Relaxed structures from a DFT study of Cl2 adsorbed on a free sheet of graphene

They can include metastable forms and reference structures, such as a clean host or a free molecule. Learned potentials proposed many of the starting structures, and made any amorphous part.

A slab (C50Cl2), relaxed in r2SCAN+rVV10 with the first atom held:
52
Lattice="12.2736 0 0 -6.1368 10.6293 0 0 0 17" pbc="T T F"
C 0 0 5.001
C 2.455 0 4.995
C 4.909 0 4.99
C 7.364 0 4.99
C 9.819 0 4.995
C 0 1.417 4.996
C 2.455 1.417 4.994
C 4.909 1.417 4.99
C 7.364 1.417 4.987
C 9.819 1.417 4.991
C -1.227 2.126 4.99
C 1.227 2.126 4.994
C 3.682 2.126 4.991
C 6.136 2.126 4.987
C 8.591 2.126 4.985
C -1.225 3.542 4.984
C 1.228 3.543 4.99
C 3.682 3.543 4.99
C 6.136 3.543 4.986
C 8.589 3.542 4.981
C -2.455 4.252 4.985
C 0 4.251 4.986
C 2.455 4.252 4.99
C 4.909 4.252 4.988
C 7.363 4.252 4.982
C -2.455 5.671 4.98
C 0 5.669 4.985
C 2.455 5.669 4.989
C 4.909 5.669 4.99
C 7.364 5.669 4.985
C -3.682 6.378 4.983
C -1.227 6.378 4.983
C 1.227 6.378 4.988
C 3.682 6.378 4.991
C 6.137 6.378 4.99
C -3.682 7.795 4.989
C -1.228 7.795 4.986
C 1.227 7.795 4.989
C 3.682 7.795 4.993
C 6.137 7.795 4.994
C -4.91 8.504 4.994
C -2.455 8.504 4.989
C 0 8.504 4.988
C 2.454 8.504 4.992
C 4.909 8.504 4.996
C -4.909 9.921 4.998
C -2.455 9.921 4.992
C 0 9.921 4.989
C 2.455 9.921 4.992
C 4.91 9.921 4.998
Cl 9.793 4.287 7.921
Cl 9.777 4.306 9.932

A slab (C50Cl2), relaxed in r2SCAN+rVV10 with the first atom held:
52
Lattice="12.2736 0 0 -6.1368 10.6293 0 0 0 17" pbc="T T F"
C 0 0 5.001
C 2.455 0 5.008
C 4.909 0 5.012
C 7.364 0 5.01
C 9.819 0 5.003
C 0 1.417 4.996
C 2.455 1.417 5.007
C 4.909 1.417 5.012
C 7.364 1.417 5.007
C 9.819 1.417 4.996
C -1.227 2.126 4.989
C 1.227 2.126 5.001
C 3.682 2.126 5.01
C 6.137 2.126 5.01
C 8.592 2.126 4.999
C -1.227 3.543 4.985
C 1.227 3.543 4.999
C 3.682 3.543 5.01
C 6.137 3.543 5.01
C 8.592 3.543 4.996
C -2.455 4.251 4.989
C 0 4.251 4.991
C 2.455 4.252 5.007
C 4.91 4.252 5.011
C 7.364 4.252 5.005
C -2.455 5.668 4.995
C 0 5.668 4.997
C 2.455 5.669 5.008
C 4.909 5.669 5.011
C 7.364 5.669 5.006
C -3.682 6.377 5.003
C -1.228 6.377 4.999
C 1.227 6.377 5.006
C 3.682 6.378 5.011
C 6.137 6.378 5.01
C -3.682 7.794 5.008
C -1.228 7.794 5.007
C 1.227 7.795 5.009
C 3.682 7.795 5.01
C 6.137 7.795 5.009
C -4.909 8.503 5.008
C -2.455 8.503 5.009
C 0 8.503 5.01
C 2.455 8.503 5.01
C 4.91 8.503 5.008
C -4.909 9.921 5.006
C -2.455 9.92 5.011
C 0 9.92 5.012
C 2.455 9.921 5.009
C 4.91 9.921 5.004
Cl 10.076 2.96 8.375
Cl -1.218 4.697 8.371
